Relaxed structures from a DFT study of the Σ19 (532)[-111] symmetric tilt grain boundary in fcc Au

They can include metastable forms and reference structures, such as a clean host or a free molecule. Learned potentials proposed many of the starting structures, and made any amorphous part.

One form of the boundary (Au76), relaxed in r2SCAN:
76
Lattice="7.1438 0 0 -2.3813 7.3396 0 0 0 26.0205" pbc="T T T"
Au 4.176 5.131 0.165
Au 4.159 2.209 0.521
Au 1.792 6.66 0.86
Au 1.792 3.776 1.151
Au 1.77 0.866 1.49
Au -0.581 5.292 1.869
Au -0.616 2.418 2.196
Au 4.161 6.856 2.53
Au 4.198 4.01 2.829
Au 4.153 1.039 3.19
Au 1.806 5.47 3.546
Au 1.773 2.64 3.764
Au -0.602 6.982 4.158
Au -0.529 4.184 4.708
Au 6.578 1.262 4.851
Au 4.225 2.857 5.39
Au 4.25 5.798 5.36
Au 1.721 7.074 5.862
Au 1.942 1.461 6.27
Au 1.933 4.33 6.269
Au 5.514 1.461 7.426
Au 5.505 4.33 7.427
Au -1.85 7.074 7.834
Au 0.653 2.857 8.306
Au 0.678 5.798 8.336
Au 3.006 1.262 8.845
Au 3.043 4.184 8.988
Au 2.97 6.982 9.538
Au 5.345 2.64 9.932
Au -1.766 5.47 10.15
Au 0.581 1.039 10.506
Au 0.626 4.01 10.867
Au 0.589 6.856 11.166
Au 2.956 2.418 11.5
Au 2.991 5.292 11.827
Au 5.342 0.866 12.206
Au 5.364 3.776 12.545
Au -1.78 6.66 12.836
Au 0.587 2.209 13.175
Au 0.604 5.131 13.531
Au 2.97 0.68 13.87
Au 2.97 3.564 14.161
Au 2.993 6.474 14.5
Au 5.343 2.047 14.88
Au 5.379 4.922 15.207
Au 0.602 0.484 15.541
Au 0.564 3.33 15.839
Au 0.61 6.3 16.201
Au 2.956 1.87 16.556
Au 2.989 4.699 16.774
Au 5.365 0.358 17.169
Au 5.292 3.156 17.718
Au -1.815 6.077 17.861
Au 0.512 1.542 18.37
Au 0.537 4.482 18.401
Au 3.041 0.265 18.872
Au 2.83 3.01 19.279
Au 2.82 5.879 19.28
Au -0.742 3.01 20.438
Au -0.752 5.879 20.436
Au 6.613 0.265 20.845
Au 4.084 1.542 21.346
Au 4.109 4.482 21.316
Au 1.757 6.077 21.856
Au 1.72 3.156 21.998
Au 1.793 0.358 22.548
Au -0.583 4.699 22.942
Au 6.528 1.87 23.16
Au 4.182 6.3 23.516
Au 4.136 3.33 23.878
Au 4.174 0.484 24.176
Au 1.807 4.922 24.51
Au 1.771 2.047 24.837
Au -0.579 6.474 25.216
Au -0.602 3.564 25.556
Au 6.542 0.68 25.846

One form of the boundary (Au152), relaxed in r2SCAN:
152
Lattice="7.1438 0 0 2.3813 14.6791 0 0 0 26.0699" pbc="T T T"
Au 4.074 3.109 0.111
Au 1.869 10.423 0.394
Au 4.142 0.15 0.55
Au 1.811 7.557 0.663
Au 1.696 4.662 0.783
Au 6.6 11.992 1.049
Au 1.736 1.728 1.164
Au 6.629 9.165 1.341
Au 6.519 6.272 1.457
Au 4.2 13.523 1.721
Au 6.476 3.278 1.783
Au 4.241 10.63 2.09
Au 6.536 0.331 2.18
Au 4.107 4.931 2.337
Au 4.172 7.814 2.304
Au 8.959 12.122 2.693
Au 4.134 1.864 2.77
Au 1.849 6.45 3.325
Au 1.886 9.35 3.261
Au 1.789 3.515 3.426
Au 6.568 13.723 3.402
Au 6.618 8.015 3.908
Au 6.665 10.933 3.922
Au 1.863 0.702 3.979
Au 6.592 5.093 3.971
Au 6.473 2.018 4.432
Au 4.133 12.209 4.428
Au 4.297 3.73 4.82
Au 4.333 9.451 4.843
Au 9.105 13.933 4.823
Au 4.313 6.598 4.857
Au 0.726 3.73 6.014
Au 7.885 6.598 5.978
Au 7.905 9.451 5.991
Au 5.533 13.933 6.011
Au 2.901 2.018 6.402
Au 7.705 12.209 6.406
Au 5.435 0.702 6.855
Au 3.02 5.093 6.863
Au 3.046 8.015 6.926
Au 3.093 10.933 6.912
Au 5.361 3.515 7.409
Au 2.996 13.723 7.432
Au 5.421 6.45 7.509
Au 5.457 9.35 7.573
Au 0.562 1.864 8.065
Au 5.387 12.122 8.141
Au 7.679 4.931 8.497
Au 7.744 7.814 8.53
Au 2.964 0.331 8.654
Au 7.813 10.63 8.744
Au 2.904 3.278 9.051
Au 7.772 13.523 9.113
Au 2.947 6.272 9.377
Au 3.057 9.165 9.494
Au 5.308 1.728 9.671
Au 3.028 11.992 9.785
Au 5.268 4.662 10.051
Au 5.383 7.557 10.172
Au 0.57 0.15 10.284
Au 5.441 10.423 10.44
Au 7.646 3.109 10.723
Au 5.41 13.303 10.891
Au 7.672 6.032 11.077
Au 7.809 8.91 11.167
Au 2.922 1.543 11.316
Au 7.822 11.797 11.464
Au 2.892 4.431 11.708
Au 5.358 0 11.935
Au 2.977 7.34 11.935
Au 3.061 10.248 12.161
Au 5.275 2.882 12.405
Au 3.032 13.136 12.553
Au 5.288 5.769 12.703
Au 5.425 8.647 12.792
Au 0.543 1.376 12.978
Au 5.451 11.57 13.146
Au 7.656 4.256 13.429
Au 5.383 14.529 13.585
Au 7.714 7.123 13.698
Au 7.829 10.017 13.818
Au 2.925 2.687 14.084
Au 7.789 12.951 14.199
Au 2.896 5.514 14.376
Au 3.006 8.407 14.492
Au 5.325 1.156 14.756
Au 3.049 11.401 14.818
Au 5.284 4.049 15.125
Au 2.989 14.348 15.215
Au 5.353 6.865 15.339
Au 5.418 9.748 15.372
Au 0.566 2.557 15.728
Au 5.391 12.815 15.805
Au 7.64 5.33 16.296
Au 2.957 0.957 16.437
Au 7.676 8.229 16.36
Au 7.736 11.164 16.461
Au 2.907 6.664 16.943
Au 2.86 3.747 16.957
Au 2.933 9.587 17.006
Au 7.662 13.977 17.014
Au 5.392 2.471 17.463
Au 3.052 12.661 17.467
Au 0.42 0.746 17.858
Au 5.192 5.228 17.878
Au 5.212 8.081 17.891
Au 5.228 10.949 17.855
Au 3.992 0.746 19.046
Au 1.62 5.228 19.026
Au 1.64 8.081 19.013
Au 8.8 10.949 19.049
Au 1.82 2.471 19.441
Au 6.624 12.661 19.437
Au 6.432 3.747 19.947
Au 6.505 9.587 19.898
Au 4.09 13.977 19.89
Au 6.479 6.664 19.961
Au 4.164 11.164 20.444
Au 6.529 0.957 20.467
Au 4.104 8.229 20.544
Au 4.068 5.33 20.608
Au 8.963 12.815 21.1
Au 4.138 2.557 21.176
Au 1.847 9.748 21.532
Au 1.781 6.865 21.565
Au 6.561 14.348 21.689
Au 1.712 4.049 21.779
Au 1.753 1.156 22.148
Au 6.621 11.401 22.086
Au 6.578 8.407 22.412
Au 6.468 5.514 22.529
Au 4.217 12.951 22.706
Au 6.497 2.687 22.82
Au 4.257 10.017 23.086
Au 4.143 7.123 23.207
Au 8.955 14.529 23.319
Au 4.084 4.256 23.475
Au 1.879 11.57 23.758
Au 4.115 1.376 23.926
Au 1.853 8.647 24.112
Au 1.716 5.769 24.202
Au 6.603 13.136 24.351
Au 1.703 2.882 24.499
Au 6.633 10.248 24.743
Au 1.786 0 24.97
Au 6.548 7.34 24.97
Au 6.464 4.431 25.196
Au 4.25 11.797 25.44
Au 6.494 1.543 25.588
Au 4.237 8.91 25.738
Au 4.1 6.032 25.827
Au 8.982 13.303 26.013

One form of the boundary (Au150), relaxed in r2SCAN:
150
Lattice="11.9063 7.3396 0 -2.3813 7.3396 0 0 0 25.7482" pbc="T T T"
Au 7.779 10.279 0.227
Au 3.033 3.017 0.332
Au 7.757 7.38 0.507
Au 0.672 7.468 0.612
Au 0.649 4.562 0.933
Au 5.382 11.822 0.851
Au 5.401 8.917 1.224
Au 0.678 1.607 1.3
Au -1.752 6.07 1.637
Au 5.373 6.051 1.639
Au 3.024 10.528 1.947
Au 10.166 10.506 1.915
Au 10.188 7.652 2.159
Au 3.075 7.656 2.307
Au 7.787 11.996 2.55
Au 3.042 4.708 2.702
Au 7.791 9.059 2.878
Au 0.695 9.216 3.05
Au 7.773 6.234 3.135
Au 0.665 6.342 3.198
Au 0.695 3.295 3.537
Au 5.422 10.6 3.519
Au 0.775 0.509 4.143
Au 5.498 7.794 4.131
Au 10.255 12.242 4.281
Au 5.486 4.916 4.419
Au 10.282 6.514 4.682
Au 3.113 9.41 4.658
Au 10.297 9.419 4.654
Au 3.168 6.426 4.938
Au 7.798 10.657 5.169
Au 0.888 5.038 5.609
Au 8.095 5.066 5.637
Au 7.989 7.94 5.633
Au 0.84 8.053 5.647
Au 3.38 3.658 5.865
Au 11.38 7.99 6.819
Au 4.322 8.071 6.789
Au 8.996 12.472 6.799
Au 3.849 10.931 6.984
Au -0.717 3.431 7.131
Au 6.496 6.45 7.474
Au -0.552 6.502 7.553
Au 6.612 9.491 7.603
Au 1.78 2.097 7.666
Au 1.821 4.956 8.156
Au 6.517 12.258 8.243
Au 1.826 7.872 8.304
Au 8.918 7.815 8.356
Au 4.087 3.39 8.71
Au 8.884 10.624 8.864
Au 4.144 6.305 9.049
Au 8.883 13.658 9.285
Au 4.162 9.218 9.364
Au 11.285 9.158 9.478
Au 6.468 4.715 9.742
Au -0.658 4.721 9.791
Au -0.599 7.689 10.131
Au 6.523 7.661 10.073
Au 1.741 3.21 10.45
Au 6.499 10.497 10.492
Au 1.758 6.135 10.745
Au 8.854 6.069 10.848
Au 1.781 9.017 11.049
Au 8.881 8.937 11.147
Au 4.118 4.58 11.403
Au 8.863 11.864 11.529
Au 4.153 7.484 11.755
Au 11.271 7.454 11.873
Au -0.646 3.002 12.132
Au 4.135 10.348 12.105
Au -0.637 5.898 12.42
Au 6.488 5.889 12.447
Au 1.757 1.495 12.779
Au 6.497 8.771 12.833
Au 1.746 4.4 13.102
Au 6.492 11.662 13.206
Au 1.768 7.299 13.381
Au 8.853 7.211 13.486
Au 4.143 2.857 13.725
Au 8.876 10.117 13.807
Au 4.124 5.762 14.098
Au 8.847 13.072 14.174
Au 4.152 8.628 14.513
Au 11.277 8.609 14.511
Au -0.641 4.173 14.789
Au 6.501 4.151 14.821
Au -0.663 7.027 15.033
Au 6.45 7.023 15.181
Au 1.738 2.683 15.424
Au 6.483 9.971 15.576
Au 1.734 5.62 15.752
Au 8.83 5.464 15.924
Au 1.752 8.446 16.009
Au 8.86 8.337 16.072
Au 4.104 4.079 16.393
Au 8.831 11.384 16.411
Au 4.028 6.885 17.005
Au 8.75 14.17 17.017
Au -0.73 2.437 17.155
Au 4.039 9.763 17.293
Au -0.771 5.26 17.529
Au 6.412 5.269 17.532
Au -0.757 8.165 17.556
Au 6.357 8.254 17.812
Au 1.728 4.022 18.043
Au 8.685 6.626 18.521
Au 1.536 6.74 18.507
Au 1.43 9.613 18.511
Au 8.637 9.641 18.483
Au 6.145 11.021 18.739
Au 0.529 2.208 19.673
Au 5.203 6.609 19.663
Au -1.855 6.689 19.693
Au 5.677 3.749 19.858
Au 10.242 11.248 20.005
Au 3.03 8.229 20.348
Au 10.077 8.177 20.427
Au 2.913 5.188 20.477
Au 7.745 12.582 20.54
Au 7.704 9.723 21.03
Au 3.008 2.421 21.118
Au 7.699 6.807 21.178
Au 0.607 6.864 21.23
Au 5.438 11.289 21.584
Au 0.642 4.055 21.738
Au 5.381 8.374 21.923
Au 0.642 1.022 22.159
Au 5.363 5.461 22.238
Au -1.76 5.521 22.352
Au 3.057 9.964 22.616
Au 10.183 9.958 22.665
Au 3.002 7.018 22.947
Au 10.125 6.99 23.005
Au 7.784 11.469 23.324
Au 3.026 4.182 23.366
Au 7.767 8.544 23.619
Au 0.671 8.61 23.722
Au 7.744 5.662 23.923
Au 0.644 5.742 24.021
Au 5.407 10.099 24.277
Au 0.663 2.815 24.404
Au 5.373 7.195 24.63
Au -1.746 7.225 24.747
Au 5.39 4.331 24.979
Au 10.171 11.677 25.006
Au 3.037 8.79 25.321
Au 10.162 8.781 25.295
Au 3.028 5.908 25.707
Au 7.768 13.184 25.653

One form of the boundary (Au76), relaxed in r2SCAN:
76
Lattice="7.1438 0 0 -2.3813 7.3396 0 0 0 26.1603" pbc="T T T"
Au 4.071 3.121 0.232
Au 4.095 0.203 0.557
Au 1.705 4.678 0.841
Au 1.697 1.748 1.18
Au -0.668 6.228 1.586
Au -0.71 3.286 1.907
Au 6.476 0.437 2.239
Au 4.11 4.842 2.572
Au 4.04 1.933 2.909
Au 1.749 6.399 3.274
Au 1.757 3.515 3.416
Au 1.745 0.687 4.001
Au -0.665 5.013 4.199
Au 6.203 2.146 4.622
Au 4.23 6.598 4.785
Au 3.427 2.178 5.768
Au 0.981 3.537 5.984
Au 0.883 6.581 5.95
Au 3.21 4.955 6.694
Au 5.53 0.603 6.965
Au 5.539 3.46 7.189
Au -1.594 6.356 7.4
Au 0.712 1.805 8.06
Au 0.683 4.849 8.393
Au 3.085 0.372 8.555
Au 3.067 3.206 8.877
Au 3.094 6.183 9.288
Au 5.427 1.726 9.638
Au 5.417 4.597 9.91
Au 0.693 0.112 10.288
Au 0.668 3.066 10.661
Au 0.683 5.969 10.993
Au 3.042 1.519 11.256
Au 3.066 4.414 11.582
Au 3.056 7.326 11.963
Au 5.434 2.874 12.314
Au -1.701 5.757 12.628
Au 0.664 1.309 12.962
Au 0.692 4.218 13.313
Au 0.667 7.137 13.637
Au 3.058 2.662 13.921
Au 3.066 5.592 14.26
Au 5.43 1.112 14.666
Au 5.472 4.054 14.987
Au -1.714 6.902 15.319
Au 0.652 2.497 15.652
Au 0.722 5.406 15.989
Au 3.014 0.941 16.354
Au 3.006 3.825 16.496
Au 3.017 6.653 17.081
Au 5.427 2.326 17.28
Au -1.441 5.194 17.702
Au 0.532 0.742 17.865
Au 1.335 5.161 18.848
Au 3.88 0.758 19.031
Au 3.782 3.802 19.065
Au 1.553 2.385 19.775
Au -0.768 6.737 20.045
Au -0.777 3.879 20.269
Au 6.357 0.984 20.48
Au 4.05 5.535 21.14
Au 4.079 2.491 21.473
Au 1.677 6.967 21.635
Au 1.696 4.133 21.957
Au 1.669 1.156 22.368
Au -0.664 5.614 22.718
Au -0.654 2.742 22.99
Au 4.069 7.227 23.368
Au 4.094 4.274 23.741
Au 4.079 1.371 24.073
Au 1.721 5.82 24.337
Au 1.696 2.926 24.663
Au 1.707 0.013 25.043
Au -0.672 4.465 25.394
Au 6.464 1.582 25.708
Au 4.099 6.03 26.042

One form of the boundary (Au74), relaxed in r2SCAN:
74
Lattice="7.1438 0 0 -2.3813 7.3396 0 0 0 25.4492" pbc="T T T"
Au 3.064 0.648 0.151
Au 0.691 5.096 0.463
Au 0.686 2.204 0.842
Au -1.702 6.636 1.189
Au 5.452 3.744 1.471
Au 5.446 0.843 1.788
Au 3.084 5.235 2.141
Au 3.047 2.371 2.544
Au 0.685 6.836 2.808
Au 0.731 3.953 3.152
Au 0.702 0.982 3.548
Au -1.656 5.487 3.89
Au 5.467 2.617 4.054
Au 3.12 6.909 4.385
Au 3.186 4.124 5.035
Au 3.186 1.231 5.261
Au 0.794 5.707 5.467
Au 0.856 2.711 5.747
Au 5.769 1.302 6.458
Au 5.672 4.34 6.484
Au -1.321 7.268 6.639
Au 1.844 4.367 7.657
Au 1.458 7.251 7.814
Au 4.097 2.787 8.219
Au 4.129 5.806 8.41
Au 6.518 1.293 9.028
Au -0.636 4.178 9.163
Au -0.723 7.054 9.503
Au 1.73 2.614 9.861
Au 1.716 5.552 10.197
Au 4.048 1.064 10.518
Au 4.092 4.002 10.839
Au 4.078 6.853 11.25
Au -0.679 2.453 11.583
Au -0.676 5.331 11.857
Au 1.687 0.896 12.201
Au 1.714 3.814 12.551
Au 1.699 6.691 12.875
Au 4.072 2.243 13.188
Au 4.076 5.135 13.567
Au 6.464 0.704 13.914
Au -0.69 3.595 14.196
Au -0.683 6.496 14.512
Au 1.679 2.104 14.865
Au 1.716 4.969 15.268
Au 4.077 0.504 15.533
Au 4.032 3.386 15.877
Au 4.061 6.357 16.272
Au 6.419 1.853 16.615
Au -0.705 4.723 16.779
Au 1.643 0.431 17.109
Au 1.577 3.216 17.76
Au 1.577 6.109 17.985
Au 3.968 1.633 18.192
Au 3.907 4.628 18.471
Au -0.909 3 19.209
Au -1.006 6.038 19.182
Au 6.083 0.072 19.364
Au 2.918 2.973 20.382
Au 3.304 0.089 20.539
Au 0.665 4.552 20.943
Au 0.634 1.534 21.134
Au -1.755 6.047 21.753
Au 5.398 3.162 21.887
Au 5.485 0.286 22.227
Au 3.033 4.726 22.586
Au 3.046 1.788 22.922
Au 0.715 6.276 23.242
Au 0.671 3.337 23.564
Au 0.685 0.486 23.975
Au 5.442 4.887 24.308
Au 5.438 2.009 24.582
Au 3.075 6.443 24.925
Au 3.048 3.526 25.275

One form of the boundary (Au148), relaxed in r2SCAN:
148
Lattice="11.9063 7.3396 0 -2.3813 7.3396 0 0 0 25.3589" pbc="T T T"
Au 6.641 11.093 0.182
Au -0.537 8.133 0.266
Au 6.646 8.186 0.548
Au -0.536 5.205 0.661
Au 6.664 5.331 0.896
Au -0.542 2.354 1.088
Au 4.272 9.74 1.154
Au 4.272 6.842 1.344
Au 9.029 14.175 1.391
Au 4.273 3.965 1.53
Au 9.057 11.255 1.842
Au 1.884 8.309 1.92
Au 1.889 5.376 2.241
Au 9.068 8.35 2.228
Au 1.874 2.553 2.529
Au 6.687 12.86 2.483
Au 6.714 9.885 2.846
Au -0.457 6.919 2.915
Au -0.439 4.092 3.523
Au 6.842 7.073 3.498
Au 4.435 11.51 3.596
Au 4.423 8.557 3.756
Au -0.414 1.287 3.911
Au 4.424 2.816 4.046
Au 4.407 5.709 3.967
Au 9.157 13.093 4.039
Au 1.946 6.982 4.524
Au 9.043 9.956 4.561
Au 2.098 4.261 4.971
Au -0.128 8.722 5.011
Au 6.903 11.697 5.016
Au 9.281 7.222 5.085
Au 10.364 11.762 6.134
Au 5.426 4.362 6.188
Au 5.524 7.291 6.15
Au 3.078 8.787 6.209
Au -2.002 7.252 6.354
Au 5.444 10.149 6.738
Au 0.594 2.771 6.787
Au 0.735 5.844 6.946
Au 7.752 5.767 6.978
Au 7.865 8.75 7.023
Au 0.618 8.61 7.628
Au 7.809 11.578 7.627
Au 2.994 4.166 7.705
Au 10.033 7.125 7.93
Au 2.994 6.963 8.228
Au 10.113 9.975 8.317
Au -1.763 5.574 8.691
Au 5.366 5.558 8.735
Au 2.957 10.031 8.652
Au 5.343 8.408 8.966
Au 0.538 1.07 9.063
Au 0.596 4.009 9.382
Au 5.363 11.375 9.361
Au 7.707 6.95 9.625
Au 0.573 6.838 9.836
Au 7.711 9.8 9.907
Au 2.918 2.432 10.208
Au 7.726 12.727 10.286
Au 2.947 5.286 10.511
Au 10.073 8.279 10.649
Au 2.918 8.207 10.884
Au 10.103 11.174 11.009
Au 5.311 3.794 11.227
Au -1.824 6.701 11.395
Au 5.298 6.685 11.392
Au 5.311 9.575 11.622
Au 0.533 2.264 11.754
Au 7.688 5.192 11.98
Au 0.541 5.126 12.162
Au 7.684 8.095 12.284
Au 0.52 8.011 12.515
Au 7.699 10.986 12.573
Au 2.884 3.586 12.862
Au 10.062 6.547 12.945
Au 2.879 6.493 13.227
Au 10.061 9.474 13.34
Au 2.861 9.348 13.575
Au 5.253 4.939 13.833
Au 10.067 12.325 13.768
Au 5.253 7.838 14.024
Au 0.496 0.504 14.071
Au 5.252 10.714 14.21
Au 0.468 3.424 14.522
Au 7.641 6.37 14.599
Au 0.458 6.329 14.907
Au 7.636 9.303 14.921
Au 2.838 1.82 15.162
Au 7.651 12.126 15.208
Au 2.811 4.794 15.525
Au 9.982 7.761 15.595
Au 2.683 7.606 16.177
Au 9.964 10.588 16.202
Au 5.09 3.169 16.275
Au 5.102 6.122 16.435
Au 5.118 8.97 16.647
Au 9.939 13.392 16.59
Au 0.368 1.586 16.718
Au 5.101 11.863 16.725
Au 0.482 4.723 17.241
Au 7.579 7.697 17.204
Au 2.622 2.982 17.696
Au 9.653 5.957 17.69
Au 7.427 10.419 17.65
Au 0.244 7.457 17.765
Au -0.839 2.917 18.814
Au 4.001 7.388 18.83
Au 6.447 5.892 18.888
Au 4.099 10.317 18.867
Au 11.527 7.427 19.034
Au 4.081 4.531 19.418
Au 8.932 11.908 19.466
Au 8.79 8.835 19.625
Au 1.66 5.929 19.703
Au 1.773 8.912 19.658
Au 1.716 3.101 20.306
Au 8.907 6.069 20.308
Au 6.531 10.513 20.385
Au -0.508 7.554 20.609
Au 6.531 7.716 20.908
Au -0.588 4.704 20.997
Au 6.568 4.648 21.332
Au 4.159 9.121 21.414
Au 11.288 9.105 21.371
Au 4.182 6.271 21.645
Au 8.987 13.609 21.743
Au 4.162 3.304 22.041
Au 8.929 10.67 22.061
Au 1.818 7.729 22.305
Au 8.952 7.841 22.515
Au 1.814 4.879 22.586
Au 6.607 12.247 22.888
Au 1.799 1.952 22.965
Au 6.578 9.394 23.191
Au -0.548 6.4 23.329
Au 6.607 6.472 23.563
Au -0.578 3.505 23.688
Au 4.214 10.885 23.907
Au 4.227 7.994 24.071
Au 11.349 7.978 24.074
Au 4.214 5.105 24.301
Au 8.992 12.416 24.434
Au 1.837 9.487 24.659
Au 8.984 9.553 24.841
Au 1.841 6.584 24.964
Au 9.005 6.668 25.195
Au 1.826 3.693 25.252

The cleaved cell (Au76), relaxed in r2SCAN:
76
Lattice="7.1438 0 0 -2.3813 7.3396 0 0 0 39.0205" pbc="T T F"
Au 5.636 1.563 7.061
Au 5.566 4.361 7.319
Au -1.656 7.216 7.541
Au 0.819 2.821 7.736
Au 0.711 5.706 8.05
Au 3.088 1.246 8.265
Au 3.044 4.146 8.627
Au 2.98 6.968 9.037
Au 5.298 2.615 9.591
Au 5.335 5.537 9.866
Au 0.578 1.102 10.142
Au 0.6 3.988 10.454
Au 0.596 6.895 10.775
Au 2.923 2.422 11.129
Au 2.944 5.321 11.444
Au 5.331 0.861 11.815
Au 5.343 3.783 12.169
Au -1.786 6.683 12.481
Au 0.569 2.231 12.817
Au 0.588 5.141 13.15
Au 2.957 0.69 13.51
Au 2.955 3.575 13.796
Au 2.97 6.48 14.133
Au 5.326 2.044 14.512
Au 5.366 4.916 14.83
Au 0.583 0.476 15.176
Au 0.551 3.326 15.475
Au 0.596 6.291 15.851
Au 2.943 1.858 16.21
Au 2.978 4.69 16.419
Au 5.35 0.341 16.821
Au 5.277 3.137 17.365
Au -1.83 6.055 17.5
Au 0.5 1.52 18.012
Au 0.521 4.454 18.045
Au 3.026 0.243 18.53
Au 2.817 2.989 18.929
Au 2.799 5.852 18.934
Au -0.755 2.989 20.092
Au -0.773 5.852 20.086
Au 6.598 0.243 20.491
Au 4.072 1.52 21.008
Au 4.093 4.454 20.976
Au 1.742 6.055 21.52
Au 1.706 3.137 21.656
Au 1.778 0.341 22.2
Au -0.594 4.69 22.601
Au 6.515 1.858 22.811
Au 4.167 6.291 23.17
Au 4.123 3.326 23.546
Au 4.155 0.476 23.845
Au 1.794 4.916 24.19
Au 1.754 2.044 24.509
Au -0.601 6.48 24.888
Au -0.617 3.575 25.225
Au 6.529 0.69 25.511
Au 4.16 5.141 25.871
Au 4.14 2.231 26.204
Au 1.786 6.683 26.539
Au 1.771 3.783 26.851
Au 1.759 0.861 27.206
Au -0.628 5.321 27.577
Au -0.649 2.422 27.891
Au 4.168 6.895 28.246
Au 4.171 3.988 28.566
Au 4.15 1.102 28.879
Au 1.763 5.537 29.154
Au 1.726 2.615 29.429
Au -0.592 6.968 29.983
Au -0.528 4.146 30.393
Au 6.66 1.246 30.756
Au 4.282 5.706 30.97
Au 4.39 2.821 31.285
Au 1.916 7.216 31.479
Au 1.994 4.361 31.701
Au 2.064 1.563 31.959

The cleaved cell (Au76), relaxed in r2SCAN:
76
Lattice="7.1438 0 0 -2.3813 7.3396 0 0 0 39.0205" pbc="T T F"
Au 5.741 1.429 6.896
Au 0.875 0.007 7.472
Au 0.784 2.86 7.697
Au 0.639 5.663 7.998
Au 3.21 1.296 8.099
Au 3.027 4.144 8.56
Au 3.001 6.947 8.925
Au 5.346 2.675 9.318
Au 5.346 5.477 9.551
Au 0.549 1.073 10.061
Au 0.571 3.979 10.345
Au 0.562 6.896 10.627
Au 2.944 2.406 10.957
Au 2.96 5.325 11.286
Au 5.306 0.867 11.653
Au 5.326 3.772 11.972
Au -1.801 6.646 12.318
Au 0.56 2.218 12.67
Au 0.582 5.129 12.986
Au 2.945 0.675 13.354
Au 2.954 3.565 13.619
Au 2.962 6.467 13.972
Au 5.318 2.029 14.349
Au 5.357 4.897 14.66
Au 0.576 0.46 15.02
Au 0.546 3.308 15.316
Au 0.586 6.259 15.683
Au 2.938 1.838 16.038
Au 2.969 4.666 16.253
Au 5.342 0.316 16.659
Au 5.269 3.111 17.2
Au -1.838 6.032 17.331
Au 0.488 1.498 17.858
Au 0.508 4.43 17.89
Au 3.01 0.214 18.357
Au 2.804 2.959 18.762
Au 2.788 5.825 18.766
Au -0.784 2.963 19.931
Au -0.803 5.829 19.915
Au 6.568 0.219 20.335
Au 4.042 1.49 20.843
Au 4.064 4.431 20.811
Au 1.71 6.022 21.345
Au 1.677 3.108 21.503
Au 1.752 0.311 22.038
Au -0.625 4.666 22.435
Au 6.495 1.833 22.654
Au 4.139 6.266 23.007
Au 4.099 3.292 23.373
Au 4.133 0.449 23.67
Au 1.765 4.886 24.022
Au 1.737 2.011 24.351
Au -0.628 6.447 24.725
Au -0.637 3.542 25.065
Au 6.5 0.664 25.351
Au 4.131 5.105 25.69
Au 4.129 2.202 26.053
Au 1.749 6.653 26.373
Au 1.764 3.761 26.704
Au 1.74 0.866 27.021
Au -0.634 5.273 27.393
Au -0.654 2.392 27.744
Au 4.095 6.842 28.05
Au 4.144 3.974 28.418
Au 4.146 1.067 28.743
Au 1.754 5.516 29.052
Au 1.736 2.619 29.325
Au -0.68 7.038 29.6
Au -0.619 4.042 30.152
Au 6.586 1.221 30.561
Au 4.248 5.662 30.921
Au 4.255 2.786 31.149
Au 1.977 7.234 31.45
Au 1.886 4.293 31.661
Au 1.964 1.44 31.872
Au -0.352 5.976 32.125
